Relaxed structures from a DFT study of the Al adatom on Al-terminated CsCl-type OsAl(100)

They can include metastable forms and reference structures, such as a clean host or a free molecule. Learned potentials proposed many of the starting structures, and made any amorphous part.

The clean face (4 Al and 3 Os atoms), relaxed in r2SCAN with the first 3 atoms held:
7
Lattice="2.9977 0 0 0 2.9977 0 0 0 24" pbc="T T F"
Al 0 0 6.5
Os 1.499 1.499 7.999
Al 0 0 9.498
Os 1.499 1.499 10.996
Al 0 0 12.482
Os 1.499 1.499 14.038
Al 0 0 15.298

A slab (64 Al and 48 Os atoms), relaxed in r2SCAN with the first 48 atoms held:
112
Lattice="11.9907 0 0 0 11.9907 0 0 0 24" pbc="T T F"
Al 0 0 6.5
Al 2.998 0 6.5
Al 5.995 0 6.5
Al 8.993 0 6.5
Al 0 2.998 6.5
Al 2.998 2.998 6.5
Al 5.995 2.998 6.5
Al 8.993 2.998 6.5
Al 0 5.995 6.5
Al 2.998 5.995 6.5
Al 5.995 5.995 6.5
Al 8.993 5.995 6.5
Al 0 8.993 6.5
Al 2.998 8.993 6.5
Al 5.995 8.993 6.5
Al 8.993 8.993 6.5
Os 1.499 1.499 7.999
Os 4.497 1.499 7.999
Os 7.494 1.499 7.999
Os 10.492 1.499 7.999
Os 1.499 4.497 7.999
Os 4.497 4.497 7.999
Os 7.494 4.497 7.999
Os 10.492 4.497 7.999
Os 1.499 7.494 7.999
Os 4.497 7.494 7.999
Os 7.494 7.494 7.999
Os 10.492 7.494 7.999
Os 1.499 10.492 7.999
Os 4.497 10.492 7.999
Os 7.494 10.492 7.999
Os 10.492 10.492 7.999
Al 0 0 9.498
Al 2.998 0 9.498
Al 5.995 0 9.498
Al 8.993 0 9.498
Al 0 2.998 9.498
Al 2.998 2.998 9.498
Al 5.995 2.998 9.498
Al 8.993 2.998 9.498
Al 0 5.995 9.498
Al 2.998 5.995 9.498
Al 5.995 5.995 9.498
Al 8.993 5.995 9.498
Al 0 8.993 9.498
Al 2.998 8.993 9.498
Al 5.995 8.993 9.498
Al 8.993 8.993 9.498
Os 1.499 1.499 10.997
Os 4.497 1.499 10.997
Os 7.494 1.499 10.997
Os 10.492 1.499 10.997
Os 1.499 4.497 10.997
Os 4.497 4.497 10.997
Os 7.494 4.497 10.997
Os 10.492 4.497 10.997
Os 1.499 7.494 10.997
Os 4.497 7.494 10.997
Os 7.494 7.494 10.997
Os 10.492 7.494 10.997
Os 1.499 10.492 10.997
Os 4.497 10.492 10.997
Os 7.494 10.492 10.997
Os 10.492 10.492 10.997
Al 0 0 12.485
Al 2.998 0 12.485
Al 5.995 0 12.485
Al 8.993 0 12.485
Al 0 2.998 12.485
Al 2.998 2.998 12.485
Al 5.995 2.998 12.485
Al 8.993 2.998 12.485
Al 0 5.995 12.485
Al 2.998 5.995 12.485
Al 5.995 5.995 12.485
Al 8.993 5.995 12.485
Al 0 8.993 12.485
Al 2.998 8.993 12.485
Al 5.995 8.993 12.485
Al 8.993 8.993 12.485
Os 1.499 1.499 14.038
Os 4.497 1.499 14.038
Os 7.494 1.499 14.038
Os 10.492 1.499 14.038
Os 1.499 4.497 14.038
Os 4.497 4.497 14.038
Os 7.494 4.497 14.038
Os 10.492 4.497 14.038
Os 1.499 7.494 14.038
Os 4.497 7.494 14.038
Os 7.494 7.494 14.038
Os 10.492 7.494 14.038
Os 1.499 10.492 14.038
Os 4.497 10.492 14.038
Os 7.494 10.492 14.038
Os 10.492 10.492 14.038
Al 0 0 15.301
Al 2.998 0 15.301
Al 5.995 0 15.301
Al 8.993 0 15.301
Al 0 2.998 15.301
Al 2.998 2.998 15.301
Al 5.995 2.998 15.301
Al 8.993 2.998 15.301
Al 0 5.995 15.301
Al 2.998 5.995 15.301
Al 5.995 5.995 15.301
Al 8.993 5.995 15.301
Al 0 8.993 15.301
Al 2.998 8.993 15.301
Al 5.995 8.993 15.301
Al 8.993 8.993 15.301

A slab (65 Al and 48 Os atoms), relaxed in r2SCAN with the first 48 atoms held:
113
Lattice="11.9907 0 0 0 11.9907 0 0 0 24" pbc="T T F"
Al 0 0 6.5
Al 2.998 0 6.5
Al 5.995 0 6.5
Al 8.993 0 6.5
Al 0 2.998 6.5
Al 2.998 2.998 6.5
Al 5.995 2.998 6.5
Al 8.993 2.998 6.5
Al 0 5.995 6.5
Al 2.998 5.995 6.5
Al 5.995 5.995 6.5
Al 8.993 5.995 6.5
Al 0 8.993 6.5
Al 2.998 8.993 6.5
Al 5.995 8.993 6.5
Al 8.993 8.993 6.5
Os 1.499 1.499 7.999
Os 4.497 1.499 7.999
Os 7.494 1.499 7.999
Os 10.492 1.499 7.999
Os 1.499 4.497 7.999
Os 4.497 4.497 7.999
Os 7.494 4.497 7.999
Os 10.492 4.497 7.999
Os 1.499 7.494 7.999
Os 4.497 7.494 7.999
Os 7.494 7.494 7.999
Os 10.492 7.494 7.999
Os 1.499 10.492 7.999
Os 4.497 10.492 7.999
Os 7.494 10.492 7.999
Os 10.492 10.492 7.999
Al 0 0 9.498
Al 2.998 0 9.498
Al 5.995 0 9.498
Al 8.993 0 9.498
Al 0 2.998 9.498
Al 2.998 2.998 9.498
Al 5.995 2.998 9.498
Al 8.993 2.998 9.498
Al 0 5.995 9.498
Al 2.998 5.995 9.498
Al 5.995 5.995 9.498
Al 8.993 5.995 9.498
Al 0 8.993 9.498
Al 2.998 8.993 9.498
Al 5.995 8.993 9.498
Al 8.993 8.993 9.498
Os 1.499 1.499 10.98
Os 4.498 1.499 10.989
Os 7.494 1.499 11.004
Os 10.49 1.499 10.989
Os 1.499 4.498 10.989
Os 4.501 4.501 10.991
Os 7.494 4.499 11.004
Os 10.487 4.501 10.991
Os 1.499 7.494 11.004
Os 4.499 7.494 11.004
Os 7.494 7.494 11.01
Os 10.489 7.494 11.004
Os 1.499 10.49 10.989
Os 4.501 10.487 10.991
Os 7.494 10.489 11.004
Os 10.487 10.487 10.991
Al 3.015 3.015 12.471
Al 5.989 3.003 12.488
Al 8.999 3.004 12.488
Al 11.973 3.015 12.471
Al 3.003 5.989 12.487
Al 5.988 5.989 12.502
Al 9 5.989 12.502
Al 11.985 5.989 12.487
Al 3.003 9 12.487
Al 5.988 9 12.502
Al 9 9 12.502
Al 11.985 9 12.487
Al 3.015 11.974 12.471
Al 5.989 11.985 12.488
Al 8.999 11.985 12.488
Al 11.973 11.974 12.471
Os 1.499 1.499 13.884
Os 4.468 1.499 14.009
Os 7.494 1.499 14.03
Os 10.52 1.499 14.009
Os 1.498 4.469 14.008
Os 7.494 4.489 14.042
Os 1.499 7.494 14.03
Os 4.489 7.494 14.042
Os 10.499 7.494 14.042
Os 1.499 10.52 14.008
Os 7.494 10.499 14.042
Os 4.471 4.471 14.072
Os 10.518 4.471 14.073
Os 7.494 7.494 14.061
Os 4.47 10.518 14.072
Os 10.518 10.518 14.072
Al 5.982 0.018 15.299
Al 9.006 0.018 15.299
Al 5.982 2.98 15.299
Al 9.006 2.98 15.299
Al 0.018 5.982 15.299
Al 2.98 5.982 15.299
Al 5.981 5.981 15.303
Al 9.007 5.981 15.303
Al 0.018 9.007 15.299
Al 2.98 9.007 15.299
Al 5.981 9.007 15.303
Al 9.007 9.007 15.303
Al 0.059 0.059 15.431
Al 2.938 0.058 15.431
Al 0.059 2.939 15.431
Al 2.939 2.94 15.431
Al 1.499 1.499 17.167
